Relaxed structures from a DFT study of Ti at the Σ5 (210)[001] symmetric tilt grain boundary in fcc Ir

They can include metastable forms and reference structures, such as a clean host or a free molecule. Learned potentials proposed many of the starting structures, and made any amorphous part.

A periodic cell (Ir149Ti), relaxed in r2SCAN with the first 25 atoms held:
150
Lattice="9.6125 4.2988 0 0 8.5976 0 0 0 26.6006" pbc="T T T"
Ir 0 0.479 1.174
Ir 1.923 4.778 1.174
Ir 5.767 4.778 1.174
Ir 3.845 9.077 1.174
Ir 7.69 9.077 1.174
Ir 0 3.017 1.84
Ir 3.845 3.017 1.84
Ir 1.923 7.316 1.84
Ir 5.767 7.316 1.84
Ir 7.69 11.615 1.84
Ir 0 2.996 24.702
Ir 3.845 2.996 24.702
Ir 1.923 7.295 24.702
Ir 5.767 7.295 24.702
Ir 7.69 11.594 24.702
Ir 0 0.45 25.368
Ir 1.923 4.749 25.368
Ir 5.767 4.749 25.368
Ir 3.845 9.048 25.368
Ir 7.69 9.048 25.368
Ir 1.922 2.208 26.577
Ir 0 6.507 26.577
Ir 3.845 6.507 26.577
Ir 7.69 6.507 26.577
Ir 5.767 10.806 26.577
Ir 1.923 1.3 2.748
Ir 0 5.599 2.749
Ir 3.845 5.598 2.748
Ir 7.69 5.599 2.749
Ir 5.767 9.897 2.748
Ir 1.922 3.858 3.645
Ir 5.768 3.858 3.645
Ir -0.001 8.158 3.644
Ir 3.845 8.157 3.645
Ir 7.69 8.158 3.645
Ir 0 2.157 4.452
Ir 3.845 2.157 4.452
Ir 1.922 6.456 4.452
Ir 5.767 6.456 4.452
Ir 7.69 10.755 4.452
Ir 0 4.732 5.327
Ir 3.844 4.733 5.326
Ir 7.689 4.732 5.327
Ir 1.922 9.032 5.327
Ir 5.767 9.031 5.327
Ir 1.922 3.017 6.231
Ir 5.767 3.017 6.231
Ir 0 7.316 6.23
Ir 3.845 7.317 6.231
Ir 7.689 7.316 6.23
Ir -0.001 1.309 7.006
Ir 1.923 5.608 7.009
Ir 5.766 5.608 7.009
Ir 3.845 9.907 7.01
Ir 7.69 9.907 7.006
Ir 0 3.891 7.914
Ir 3.845 3.89 7.914
Ir 7.69 3.891 7.914
Ir 1.922 8.19 7.915
Ir 5.768 8.19 7.915
Ir 1.92 2.168 8.789
Ir -0.001 6.467 8.79
Ir 3.844 6.468 8.787
Ir 7.689 6.467 8.79
Ir 5.769 10.766 8.788
Ir 1.921 4.769 9.592
Ir 5.768 4.768 9.592
Ir 9.608 4.767 9.591
Ir 3.845 9.067 9.594
Ir 7.693 9.066 9.591
Ir 3.845 3.015 10.495
Ir 1.92 7.323 10.493
Ir 5.769 7.322 10.493
Ir 9.611 7.324 10.496
Ir 7.69 11.622 10.496
Ir 1.915 1.304 11.405
Ir 0.004 5.602 11.404
Ir 3.844 5.599 11.399
Ir 7.684 5.602 11.404
Ir 5.773 9.902 11.405
Ir 1.935 3.846 12.062
Ir 5.754 3.846 12.063
Ir 3.844 8.137 12.065
Ir 0.006 8.158 12.068
Ir 7.684 8.158 12.068
Ir 3.844 2.083 13.246
Ir 1.917 6.396 13.281
Ir 5.772 6.397 13.28
Ir 9.607 6.384 13.283
Ir 7.696 10.683 13.284
Ir 1.911 3.826 14.474
Ir 5.78 3.826 14.474
Ir 7.721 8.092 14.476
Ir 3.846 8.165 14.47
Ir 9.583 12.39 14.475
Ir 1.92 1.298 15.147
Ir 3.845 5.598 15.14
Ir 5.77 9.896 15.148
Ir 7.695 5.576 15.156
Ir 9.607 9.875 15.156
Ti 3.845 2.982 15.956
Ir 1.924 7.3 16.043
Ir 5.766 7.3 16.042
Ir 0.022 2.995 16.055
Ir 7.668 11.593 16.055
Ir 0.001 0.442 16.939
Ir 1.942 4.732 16.938
Ir 5.749 4.732 16.938
Ir 7.689 9.04 16.94
Ir 3.845 9.062 16.932
Ir 1.935 2.146 17.749
Ir 5.755 10.744 17.748
Ir 3.845 6.411 17.753
Ir 7.703 6.457 17.759
Ir 9.599 10.756 17.76
Ir 0.005 3.866 18.624
Ir 3.845 3.862 18.615
Ir 7.686 3.866 18.625
Ir 1.926 8.163 18.62
Ir 5.765 8.163 18.619
Ir 1.922 5.577 19.526
Ir 5.767 5.576 19.526
Ir 9.604 5.575 19.537
Ir 3.845 9.888 19.52
Ir 7.698 9.874 19.537
Ir 1.923 2.991 20.307
Ir 5.769 2.991 20.307
Ir 0.001 7.291 20.314
Ir 3.846 7.289 20.302
Ir 7.691 7.291 20.314
Ir 3.845 4.712 21.233
Ir 7.691 4.707 21.208
Ir 1.923 9.007 21.208
Ir 5.766 9.006 21.208
Ir 9.611 9.006 21.208
Ir 0 2.131 22.091
Ir 3.845 2.136 22.083
Ir 1.921 6.432 22.086
Ir 5.77 6.432 22.086
Ir 7.691 10.729 22.09
Ir 1.917 3.832 22.896
Ir 5.773 3.832 22.896
Ir 0.001 8.131 22.897
Ir 3.845 8.133 22.893
Ir 7.69 8.131 22.897
Ir 1.922 1.277 23.789
Ir 0 5.575 23.791
Ir 3.845 5.572 23.783
Ir 7.689 5.574 23.791
Ir 5.767 9.874 23.789

A periodic cell (Ir149Ti), relaxed in r2SCAN with the first 25 atoms held:
150
Lattice="9.6125 4.2988 0 0 8.5976 0 0 0 26.6006" pbc="T T T"
Ir 0 0.479 1.174
Ir 1.923 4.778 1.174
Ir 5.767 4.778 1.174
Ir 3.845 9.077 1.174
Ir 7.69 9.077 1.174
Ir 0 3.017 1.84
Ir 3.845 3.017 1.84
Ir 1.923 7.316 1.84
Ir 5.767 7.316 1.84
Ir 7.69 11.615 1.84
Ir 0 2.996 24.702
Ir 3.845 2.996 24.702
Ir 1.923 7.295 24.702
Ir 5.767 7.295 24.702
Ir 7.69 11.594 24.702
Ir 0 0.45 25.368
Ir 1.923 4.749 25.368
Ir 5.767 4.749 25.368
Ir 3.845 9.048 25.368
Ir 7.69 9.048 25.368
Ir 1.922 2.208 26.577
Ir 0 6.507 26.577
Ir 3.845 6.507 26.577
Ir 7.69 6.507 26.577
Ir 5.767 10.806 26.577
Ir 1.922 1.3 2.749
Ir 0.001 5.598 2.748
Ir 7.689 5.598 2.748
Ir 3.844 5.596 2.755
Ir 5.767 9.897 2.75
Ir 1.917 3.857 3.643
Ir 5.773 3.857 3.643
Ir 0.001 8.156 3.642
Ir 3.845 8.158 3.646
Ir 7.689 8.156 3.642
Ir 0 2.154 4.449
Ir 7.69 10.752 4.45
Ir 3.845 2.16 4.458
Ir 1.92 6.455 4.455
Ir 5.769 6.455 4.455
Ir 3.845 4.735 5.307
Ir 7.691 4.729 5.332
Ir 1.923 9.029 5.331
Ir 5.766 9.029 5.331
Ir 9.611 9.028 5.332
Ir 1.922 3.013 6.232
Ir 5.768 3.013 6.232
Ir 0 7.313 6.225
Ir 3.845 7.311 6.237
Ir 7.69 7.313 6.225
Ir 1.922 5.598 7.013
Ir 5.767 5.598 7.014
Ir 9.604 5.596 7.002
Ir 3.845 9.909 7.019
Ir 7.698 9.895 7.002
Ir 0.004 3.885 7.916
Ir 3.844 3.881 7.925
Ir 7.685 3.884 7.916
Ir 1.926 8.181 7.921
Ir 5.764 8.181 7.922
Ir 1.935 2.165 8.791
Ir 3.844 6.43 8.787
Ir 7.703 6.476 8.78
Ir 5.754 10.763 8.792
Ir 9.598 10.775 8.781
Ir 0 0.461 9.598
Ir 1.941 4.75 9.6
Ir 5.748 4.75 9.601
Ir 3.845 9.08 9.607
Ir 7.689 9.059 9.598
Ir 0.021 3.011 10.484
Ir 1.923 7.316 10.497
Ir 5.765 7.316 10.498
Ir 7.667 11.608 10.484
Ti 3.844 3.001 10.585
Ir 1.919 1.312 11.393
Ir 3.843 5.612 11.399
Ir 7.694 5.59 11.384
Ir 5.769 9.91 11.393
Ir 9.606 9.889 11.384
Ir 1.909 3.843 12.066
Ir 5.78 3.843 12.065
Ir 7.72 8.109 12.065
Ir 3.845 8.183 12.069
Ir 9.581 12.408 12.064
Ir 3.845 2.083 13.296
Ir 1.917 6.397 13.262
Ir 5.772 6.397 13.261
Ir 9.606 6.386 13.258
Ir 7.695 10.685 13.259
Ir 1.936 3.828 14.477
Ir 5.755 3.828 14.477
Ir 0.006 8.141 14.472
Ir 3.846 8.12 14.475
Ir 7.685 8.141 14.472
Ir 1.916 1.29 15.135
Ir 0.006 5.588 15.136
Ir 3.845 5.584 15.141
Ir 7.685 5.588 15.136
Ir 5.774 9.887 15.135
Ir -0.001 3.009 16.044
Ir 3.845 3 16.045
Ir 1.921 7.307 16.046
Ir 5.769 7.307 16.047
Ir 7.691 11.607 16.044
Ir 1.922 4.75 16.945
Ir 5.768 4.749 16.945
Ir 9.609 4.748 16.947
Ir 3.845 9.047 16.944
Ir 7.694 9.047 16.947
Ir 0 6.447 17.75
Ir 1.921 2.149 17.752
Ir 3.845 6.448 17.753
Ir 7.69 6.447 17.75
Ir 5.769 10.747 17.752
Ir 0 3.872 18.627
Ir 3.845 3.871 18.627
Ir 7.691 3.873 18.627
Ir 1.922 8.171 18.625
Ir 5.769 8.171 18.625
Ir 1.923 5.587 19.53
Ir 5.766 5.587 19.53
Ir 9.611 5.587 19.533
Ir 3.845 9.886 19.529
Ir 7.69 9.886 19.532
Ir 1.923 2.995 20.308
Ir 5.769 2.995 20.308
Ir 0.001 7.294 20.308
Ir 3.846 7.294 20.307
Ir 7.69 7.294 20.309
Ir 0 4.709 21.213
Ir 3.845 4.71 21.214
Ir 7.689 4.709 21.213
Ir 1.922 9.009 21.212
Ir 5.767 9.009 21.213
Ir 0 2.134 22.089
Ir 3.845 2.134 22.088
Ir 1.923 6.433 22.088
Ir 5.767 6.433 22.088
Ir 7.691 10.732 22.088
Ir 1.922 3.833 22.895
Ir 5.768 3.833 22.895
Ir 0 8.133 22.895
Ir 3.845 8.133 22.894
Ir 7.69 8.133 22.895
Ir 1.922 1.276 23.79
Ir 0 5.576 23.79
Ir 3.845 5.575 23.791
Ir 7.69 5.576 23.79
Ir 5.767 9.874 23.79

A periodic cell (Ir149Ti), relaxed in r2SCAN with the first 25 atoms held:
150
Lattice="9.6125 4.2988 0 0 8.5976 0 0 0 26.6006" pbc="T T T"
Ir 0 0.479 1.174
Ir 1.923 4.778 1.174
Ir 5.767 4.778 1.174
Ir 3.845 9.077 1.174
Ir 7.69 9.077 1.174
Ir 0 3.017 1.84
Ir 3.845 3.017 1.84
Ir 1.923 7.316 1.84
Ir 5.767 7.316 1.84
Ir 7.69 11.615 1.84
Ir 0 2.996 24.702
Ir 3.845 2.996 24.702
Ir 1.923 7.295 24.702
Ir 5.767 7.295 24.702
Ir 7.69 11.594 24.702
Ir 0 0.45 25.368
Ir 1.923 4.749 25.368
Ir 5.767 4.749 25.368
Ir 3.845 9.048 25.368
Ir 7.69 9.048 25.368
Ir 1.922 2.208 26.577
Ir 0 6.507 26.577
Ir 3.845 6.507 26.577
Ir 7.69 6.507 26.577
Ir 5.767 10.806 26.577
Ir 1.922 1.304 2.748
Ir 0 5.601 2.749
Ir 3.845 5.601 2.749
Ir 7.69 5.602 2.749
Ir 5.767 9.901 2.749
Ir 1.922 3.863 3.648
Ir 5.768 3.864 3.646
Ir 0 8.162 3.646
Ir 3.845 8.162 3.646
Ir 7.69 8.163 3.645
Ir 0 2.163 4.453
Ir 3.845 2.163 4.453
Ir 1.922 6.463 4.453
Ir 5.767 6.463 4.452
Ir 7.69 10.762 4.452
Ir -0.001 4.74 5.329
Ir 3.845 4.74 5.329
Ir 7.69 4.741 5.327
Ir 1.922 9.04 5.328
Ir 5.767 9.04 5.327
Ir 1.923 3.027 6.234
Ir 5.768 3.029 6.232
Ir 0 7.327 6.232
Ir 3.845 7.327 6.232
Ir 7.689 7.327 6.233
Ir 0 1.322 7.01
Ir 1.922 5.62 7.007
Ir 5.769 5.62 7.007
Ir 3.844 9.919 7.011
Ir 7.689 9.919 7.007
Ir 0.001 3.906 7.917
Ir 3.845 3.906 7.917
Ir 7.691 3.905 7.916
Ir 1.923 8.204 7.917
Ir 5.767 8.204 7.916
Ir 1.922 2.186 8.8
Ir 0.001 6.483 8.79
Ir 3.844 6.484 8.79
Ir 7.692 6.483 8.79
Ir 5.765 10.782 8.79
Ir 0.002 0.486 9.596
Ir 1.922 4.784 9.594
Ir 5.764 4.783 9.589
Ir 3.842 9.084 9.596
Ir 7.692 9.082 9.589
Ir 3.846 3.041 10.502
Ir 1.922 7.345 10.496
Ir 5.762 7.335 10.494
Ir 9.611 7.34 10.503
Ir 7.695 11.635 10.494
Ir -0.001 5.622 11.407
Ir 3.844 5.621 11.407
Ir 7.694 5.618 11.395
Ir 5.763 9.917 11.395
Ir 1.922 1.333 11.453
Ir 1.922 3.891 12.08
Ir 5.782 3.878 12.065
Ir 0.003 8.174 12.071
Ir 3.843 8.173 12.07
Ir 7.676 8.177 12.065
Ir 3.893 2.098 13.307
Ir 5.788 6.371 13.253
Ir 9.564 6.397 13.308
Ir 1.923 6.464 13.267
Ir 7.67 10.67 13.255
Ir 1.923 3.812 14.475
Ir 5.772 3.801 14.479
Ir 3.885 8.094 14.48
Ir 7.687 8.1 14.479
Ir 9.575 12.392 14.48
Ti 1.923 1.256 15.001
Ir 3.853 5.567 15.138
Ir 7.689 5.565 15.143
Ir 5.769 9.864 15.143
Ir 9.606 9.866 15.139
Ir 0.024 2.951 16.02
Ir 3.822 2.952 16.02
Ir 1.923 7.289 16.031
Ir 5.776 7.289 16.07
Ir 7.681 11.588 16.07
Ir 0.012 0.424 16.937
Ir 1.923 4.694 16.935
Ir 5.777 4.737 16.944
Ir 3.834 9.022 16.936
Ir 7.682 9.036 16.944
Ir 1.923 2.117 17.729
Ir 0.005 6.419 17.746
Ir 3.84 6.419 17.745
Ir 7.697 6.42 17.756
Ir 5.761 10.719 17.757
Ir 0.002 3.844 18.62
Ir 3.844 3.843 18.62
Ir 7.681 3.848 18.642
Ir 5.778 8.146 18.642
Ir 1.923 8.152 18.614
Ir 0.006 1.271 19.519
Ir 1.922 5.565 19.526
Ir 5.764 5.569 19.532
Ir 3.838 9.869 19.519
Ir 7.693 9.868 19.532
Ir 1.923 2.986 20.333
Ir 5.767 2.978 20.304
Ir 0.004 7.28 20.304
Ir 3.843 7.28 20.304
Ir 7.693 7.277 20.304
Ir 3.847 4.701 21.214
Ir 7.691 4.699 21.215
Ir 1.922 9 21.209
Ir 5.766 8.997 21.215
Ir 9.61 9 21.215
Ir 3.848 2.126 22.088
Ir 1.923 6.426 22.086
Ir 5.769 6.425 22.088
Ir 9.61 6.426 22.087
Ir 7.689 10.724 22.089
Ir 1.923 3.827 22.894
Ir 5.767 3.827 22.896
Ir 0 8.128 22.894
Ir 3.845 8.128 22.894
Ir 7.69 8.126 22.895
Ir 1.922 1.271 23.792
Ir 0 5.572 23.79
Ir 3.845 5.573 23.79
Ir 7.689 5.572 23.791
Ir 5.768 9.871 23.791

A periodic cell (Ir149Ti), relaxed in r2SCAN with the first 25 atoms held:
150
Lattice="9.6125 4.2988 0 0 8.5976 0 0 0 26.6006" pbc="T T T"
Ir 0 0.479 1.174
Ir 1.923 4.778 1.174
Ir 5.767 4.778 1.174
Ir 3.845 9.077 1.174
Ir 7.69 9.077 1.174
Ir 0 3.017 1.84
Ir 3.845 3.017 1.84
Ir 1.923 7.316 1.84
Ir 5.767 7.316 1.84
Ir 7.69 11.615 1.84
Ir 0 2.996 24.702
Ir 3.845 2.996 24.702
Ir 1.923 7.295 24.702
Ir 5.767 7.295 24.702
Ir 7.69 11.594 24.702
Ir 0 0.45 25.368
Ir 1.923 4.749 25.368
Ir 5.767 4.749 25.368
Ir 3.845 9.048 25.368
Ir 7.69 9.048 25.368
Ir 1.922 2.208 26.577
Ir 0 6.507 26.577
Ir 3.845 6.507 26.577
Ir 7.69 6.507 26.577
Ir 5.767 10.806 26.577
Ir 1.922 1.294 2.747
Ir 0 5.595 2.748
Ir 3.845 5.595 2.749
Ir 7.689 5.595 2.747
Ir 5.769 9.894 2.747
Ir 1.922 3.85 3.646
Ir 5.767 3.851 3.643
Ir 0 8.151 3.645
Ir 3.845 8.152 3.645
Ir 7.69 8.15 3.643
Ir 3.848 2.148 4.452
Ir 1.922 6.448 4.455
Ir 5.769 6.447 4.452
Ir 9.61 6.447 4.453
Ir 7.688 10.746 4.452
Ir 3.847 4.722 5.325
Ir 7.691 4.72 5.325
Ir 1.922 9.021 5.331
Ir 5.766 9.018 5.325
Ir 9.61 9.021 5.325
Ir 1.922 3.007 6.206
Ir 5.766 2.999 6.235
Ir 0.002 7.3 6.234
Ir 3.843 7.3 6.235
Ir 7.693 7.297 6.235
Ir 0.006 1.29 7.02
Ir 1.922 5.585 7.013
Ir 5.764 5.588 7.007
Ir 3.838 9.888 7.019
Ir 7.692 9.887 7.007
Ir 0.002 3.86 7.92
Ir 3.844 3.86 7.92
Ir 7.68 3.864 7.899
Ir 1.923 8.168 7.926
Ir 5.778 8.163 7.899
Ir 1.922 2.134 8.81
Ir 0.005 6.436 8.794
Ir 3.84 6.436 8.794
Ir 7.697 6.437 8.783
Ir 5.76 10.736 8.783
Ir 0.011 0.44 9.601
Ir 1.923 4.71 9.602
Ir 5.776 4.753 9.594
Ir 3.833 9.038 9.601
Ir 7.681 9.051 9.593
Ir 0.023 2.965 10.519
Ir 3.822 2.965 10.52
Ir 1.922 7.301 10.508
Ir 5.776 7.302 10.469
Ir 7.681 11.601 10.469
Ir 3.852 5.578 11.402
Ir 7.688 5.576 11.396
Ir 5.768 9.875 11.397
Ir 9.605 9.877 11.401
Ti 1.922 1.267 11.535
Ir 1.922 3.827 12.064
Ir 5.771 3.814 12.06
Ir 3.884 8.107 12.059
Ir 7.686 8.113 12.06
Ir 9.574 12.405 12.059
Ir 3.892 2.099 13.234
Ir 9.565 6.398 13.233
Ir 5.787 6.37 13.288
Ir 1.923 6.462 13.271
Ir 7.671 10.67 13.288
Ir 1.924 3.876 14.46
Ir 5.783 3.865 14.474
Ir 0.002 8.161 14.468
Ir 3.844 8.16 14.468
Ir 7.676 8.164 14.474
Ir 1.923 1.321 15.088
Ir 0.001 5.61 15.133
Ir 3.845 5.611 15.134
Ir 7.695 5.607 15.146
Ir 5.764 9.906 15.145
Ir 3.847 3.028 16.037
Ir 1.923 7.332 16.043
Ir 5.763 7.323 16.046
Ir 9.611 7.327 16.037
Ir 7.695 11.622 16.046
Ir 0.003 0.471 16.943
Ir 1.923 4.768 16.944
Ir 5.765 4.768 16.949
Ir 3.843 9.069 16.943
Ir 7.693 9.066 16.949
Ir 1.923 2.169 17.74
Ir 3.844 6.467 17.75
Ir 0.001 6.467 17.75
Ir 7.692 6.467 17.75
Ir 5.766 10.766 17.75
Ir 0.001 3.889 18.623
Ir 3.845 3.889 18.623
Ir 7.692 3.889 18.625
Ir 1.923 8.188 18.624
Ir 5.767 8.188 18.625
Ir 0 1.303 19.529
Ir 1.922 5.601 19.531
Ir 5.768 5.602 19.532
Ir 3.844 9.9 19.529
Ir 7.689 9.9 19.532
Ir 1.923 3.008 20.305
Ir 5.769 3.009 20.306
Ir 0.001 7.307 20.307
Ir 3.846 7.307 20.307
Ir 7.69 7.308 20.306
Ir 0 4.719 21.211
Ir 3.845 4.719 21.211
Ir 7.69 4.721 21.213
Ir 1.922 9.02 21.212
Ir 5.767 9.019 21.213
Ir 0 2.142 22.087
Ir 3.845 2.142 22.088
Ir 1.923 6.441 22.088
Ir 5.767 6.441 22.088
Ir 7.69 10.74 22.088
Ir 1.922 3.84 22.891
Ir 5.768 3.84 22.894
Ir 0 8.139 22.893
Ir 3.845 8.139 22.894
Ir 7.69 8.139 22.894
Ir 1.922 1.281 23.791
Ir 0 5.579 23.79
Ir 3.845 5.579 23.789
Ir 7.69 5.58 23.79
Ir 5.768 9.878 23.79

A periodic cell (Ir149Ti), relaxed in r2SCAN with the first 25 atoms held:
150
Lattice="9.6125 4.2988 0 0 8.5976 0 0 0 26.6006" pbc="T T T"
Ir 0 0.479 1.174
Ir 1.923 4.778 1.174
Ir 5.767 4.778 1.174
Ir 3.845 9.077 1.174
Ir 7.69 9.077 1.174
Ir 0 3.017 1.84
Ir 3.845 3.017 1.84
Ir 1.923 7.316 1.84
Ir 5.767 7.316 1.84
Ir 7.69 11.615 1.84
Ir 0 2.996 24.702
Ir 3.845 2.996 24.702
Ir 1.923 7.295 24.702
Ir 5.767 7.295 24.702
Ir 7.69 11.594 24.702
Ir 0 0.45 25.368
Ir 1.923 4.749 25.368
Ir 5.767 4.749 25.368
Ir 3.845 9.048 25.368
Ir 7.69 9.048 25.368
Ir 1.922 2.208 26.577
Ir 0 6.507 26.577
Ir 3.845 6.507 26.577
Ir 7.69 6.507 26.577
Ir 5.767 10.806 26.577
Ir 3.844 5.6 2.75
Ir 7.691 5.599 2.745
Ir 9.611 9.899 2.745
Ir 1.919 1.3 2.75
Ir 5.771 9.897 2.75
Ir 1.921 3.857 3.644
Ir 5.768 3.858 3.644
Ir 0.002 8.153 3.64
Ir 3.845 8.161 3.65
Ir 7.688 8.153 3.641
Ir 3.845 2.161 4.435
Ir 0.001 2.152 4.459
Ir 1.925 6.455 4.456
Ir 5.765 6.455 4.456
Ir 7.689 10.75 4.459
Ir 0.001 4.73 5.321
Ir 3.844 4.728 5.329
Ir 7.687 4.73 5.321
Ir 1.925 9.028 5.331
Ir 5.763 9.027 5.331
Ir 1.919 3.006 6.234
Ir 5.77 3.006 6.233
Ir 3.845 7.319 6.241
Ir 7.704 7.302 6.211
Ir 9.597 11.601 6.211
Ir 0.004 1.296 7.012
Ir 1.923 5.601 7.013
Ir 5.766 5.601 7.013
Ir 3.844 9.896 7.048
Ir 7.686 9.894 7.012
Ir 3.845 3.855 7.913
Ir 7.708 3.909 7.904
Ir 1.932 8.183 7.926
Ir 5.757 8.183 7.927
Ir 9.594 8.207 7.903
Ir 1.926 2.152 8.795
Ir 3.844 6.46 8.788
Ir 7.691 6.466 8.787
Ir 5.762 10.749 8.796
Ir 9.61 10.764 8.787
Ir 0.012 0.463 9.593
Ir 1.919 4.76 9.59
Ir 5.769 4.761 9.591
Ti 3.844 9.066 9.612
Ir 7.676 9.06 9.593
Ir 3.844 3.005 10.492
Ir 1.936 7.326 10.49
Ir 5.752 7.326 10.49
Ir 9.609 7.324 10.485
Ir 7.691 11.622 10.486
Ir 1.922 1.303 11.392
Ir 3.843 5.62 11.396
Ir 7.711 5.586 11.412
Ir 5.765 9.9 11.392
Ir 9.589 9.884 11.411
Ir 1.919 3.847 12.062
Ir 5.77 3.847 12.062
Ir 0 8.139 12.065
Ir 3.845 8.122 12.06
Ir 7.688 8.139 12.065
Ir 3.844 2.079 13.239
Ir 1.914 6.395 13.256
Ir 5.774 6.396 13.256
Ir 9.589 6.397 13.312
Ir 7.713 10.696 13.312
Ir 1.918 3.831 14.47
Ir 5.771 3.831 14.47
Ir 0.001 8.124 14.475
Ir 7.688 8.123 14.475
Ir 3.844 8.151 14.482
Ir 1.92 1.29 15.135
Ir 0.004 5.584 15.144
Ir 3.845 5.593 15.132
Ir 7.686 5.584 15.143
Ir 5.769 9.888 15.135
Ir -0.001 3.002 16.048
Ir 3.845 3.013 16.044
Ir 1.923 7.306 16.048
Ir 5.766 7.306 16.048
Ir 7.69 11.6 16.048
Ir 0.001 0.447 16.945
Ir 1.922 4.747 16.943
Ir 5.767 4.747 16.944
Ir 3.845 9.044 16.943
Ir 7.688 9.045 16.945
Ir 1.923 2.147 17.75
Ir 0 6.446 17.754
Ir 3.844 6.443 17.75
Ir 7.689 6.446 17.754
Ir 5.766 10.745 17.75
Ir 0 3.871 18.627
Ir 3.845 3.87 18.627
Ir 7.69 3.87 18.626
Ir 1.923 8.17 18.627
Ir 5.767 8.17 18.627
Ir 1.921 5.585 19.53
Ir 5.767 5.585 19.53
Ir 9.611 5.585 19.53
Ir 3.844 9.884 19.529
Ir 7.689 9.884 19.53
Ir 1.923 2.993 20.308
Ir 5.768 2.993 20.308
Ir 0 7.292 20.309
Ir 3.845 7.292 20.308
Ir 7.691 7.292 20.309
Ir 3.844 4.708 21.212
Ir 7.69 4.709 21.214
Ir 1.922 9.007 21.212
Ir 5.766 9.007 21.212
Ir 9.611 9.008 21.215
Ir 0.001 2.133 22.088
Ir 3.845 2.134 22.09
Ir 1.922 6.432 22.087
Ir 5.767 6.432 22.087
Ir 7.689 10.731 22.088
Ir 1.922 3.833 22.894
Ir 5.767 3.833 22.894
Ir 0 8.132 22.895
Ir 3.845 8.132 22.894
Ir 7.689 8.132 22.895
Ir 1.923 1.276 23.791
Ir 0 5.575 23.791
Ir 3.845 5.575 23.791
Ir 7.689 5.575 23.79
Ir 5.767 9.874 23.79

A periodic cell (Ir149Ti), relaxed in r2SCAN with the first 25 atoms held:
150
Lattice="9.6125 4.2988 0 0 8.5976 0 0 0 26.6006" pbc="T T T"
Ir 0 0.479 1.174
Ir 1.923 4.778 1.174
Ir 5.767 4.778 1.174
Ir 3.845 9.077 1.174
Ir 7.69 9.077 1.174
Ir 0 3.017 1.84
Ir 3.845 3.017 1.84
Ir 1.923 7.316 1.84
Ir 5.767 7.316 1.84
Ir 7.69 11.615 1.84
Ir 0 2.996 24.702
Ir 3.845 2.996 24.702
Ir 1.923 7.295 24.702
Ir 5.767 7.295 24.702
Ir 7.69 11.594 24.702
Ir 0 0.45 25.368
Ir 1.923 4.749 25.368
Ir 5.767 4.749 25.368
Ir 3.845 9.048 25.368
Ir 7.69 9.048 25.368
Ir 1.922 2.208 26.577
Ir 0 6.507 26.577
Ir 3.845 6.507 26.577
Ir 7.69 6.507 26.577
Ir 5.767 10.806 26.577
Ir 1.923 1.301 2.748
Ir 0 5.599 2.749
Ir 3.845 5.6 2.748
Ir 7.69 5.599 2.748
Ir 5.767 9.898 2.748
Ir 1.922 3.859 3.645
Ir 5.767 3.859 3.645
Ir 0 8.158 3.644
Ir 3.845 8.158 3.645
Ir 7.689 8.158 3.644
Ir 0 2.159 4.453
Ir 3.845 2.159 4.451
Ir 1.922 6.457 4.453
Ir 5.767 6.457 4.453
Ir 7.689 10.757 4.453
Ir 3.844 4.733 5.328
Ir 7.69 4.734 5.325
Ir 1.922 9.032 5.327
Ir 5.766 9.033 5.328
Ir 9.611 9.033 5.325
Ir 1.922 3.019 6.231
Ir 5.768 3.019 6.231
Ir -0.001 7.318 6.23
Ir 3.845 7.317 6.231
Ir 7.69 7.318 6.23
Ir 1.922 5.61 7.008
Ir 5.768 5.61 7.008
Ir 9.611 5.61 7.009
Ir 3.845 9.909 7.01
Ir 7.69 9.909 7.009
Ir 0 3.894 7.914
Ir 3.845 3.893 7.914
Ir 7.69 3.893 7.915
Ir 1.923 8.193 7.914
Ir 5.767 8.193 7.914
Ir 1.923 2.171 8.79
Ir 0 6.47 8.786
Ir 3.845 6.468 8.79
Ir 7.689 6.47 8.786
Ir 5.766 10.769 8.79
Ir 0.001 0.471 9.593
Ir 1.922 4.771 9.594
Ir 5.767 4.771 9.593
Ir 3.844 9.068 9.595
Ir 7.688 9.069 9.593
Ir -0.001 3.022 10.491
Ir 3.844 3.033 10.497
Ir 1.923 7.327 10.491
Ir 5.766 7.327 10.492
Ir 7.689 11.62 10.491
Ir 1.92 1.309 11.406
Ir 0.004 5.603 11.396
Ir 3.844 5.612 11.409
Ir 7.685 5.603 11.397
Ir 5.768 9.906 11.406
Ir 1.917 3.855 12.07
Ir 5.771 3.855 12.069
Ir 0 8.146 12.065
Ir 7.689 8.147 12.065
Ir 3.845 8.173 12.057
Ir 9.588 6.402 13.231
Ir 7.713 10.701 13.23
Ir 3.845 2.078 13.306
Ir 1.914 6.394 13.289
Ir 5.776 6.394 13.289
Ir 1.92 3.826 14.477
Ir 5.772 3.825 14.477
Ir 0.003 8.118 14.475
Ir 3.846 8.101 14.478
Ir 7.689 8.118 14.475
Ir 1.923 1.286 15.149
Ir 3.845 5.604 15.145
Ir 7.714 5.569 15.129
Ir 5.768 9.883 15.149
Ir 9.59 9.868 15.129
Ir 3.845 2.985 16.047
Ir 1.937 7.307 16.049
Ir 5.753 7.307 16.05
Ir 9.611 7.306 16.054
Ir 7.693 11.604 16.054
Ir 0.014 0.441 16.945
Ir 1.92 4.739 16.947
Ir 5.771 4.739 16.946
Ti 3.845 9.045 16.925
Ir 7.677 9.038 16.944
Ir 1.928 2.13 17.744
Ir 5.763 10.728 17.744
Ir 3.845 6.438 17.752
Ir 7.692 6.444 17.753
Ir 9.611 10.742 17.753
Ir 3.846 3.834 18.628
Ir 7.709 3.888 18.636
Ir 1.934 8.162 18.614
Ir 5.757 8.162 18.613
Ir 9.595 8.186 18.637
Ir 0.005 1.273 19.527
Ir 1.923 5.578 19.526
Ir 5.766 5.577 19.525
Ir 3.845 9.874 19.492
Ir 7.686 9.871 19.527
Ir 1.92 2.982 20.305
Ir 5.772 2.982 20.305
Ir 3.846 7.295 20.298
Ir 7.706 7.278 20.328
Ir 9.599 11.577 20.328
Ir 0.001 4.706 21.219
Ir 3.845 4.704 21.211
Ir 7.688 4.706 21.219
Ir 1.926 9.004 21.209
Ir 5.763 9.003 21.208
Ir 0.001 2.128 22.081
Ir 3.846 2.137 22.105
Ir 1.925 6.431 22.084
Ir 5.766 6.431 22.084
Ir 7.689 10.726 22.081
Ir 1.921 3.832 22.895
Ir 5.769 3.832 22.895
Ir 0.003 8.128 22.899
Ir 3.845 8.135 22.89
Ir 7.689 8.128 22.898
Ir 1.919 1.276 23.788
Ir 3.845 5.575 23.789
Ir 7.691 5.575 23.794
Ir 5.771 9.873 23.789
Ir 9.611 9.875 23.793
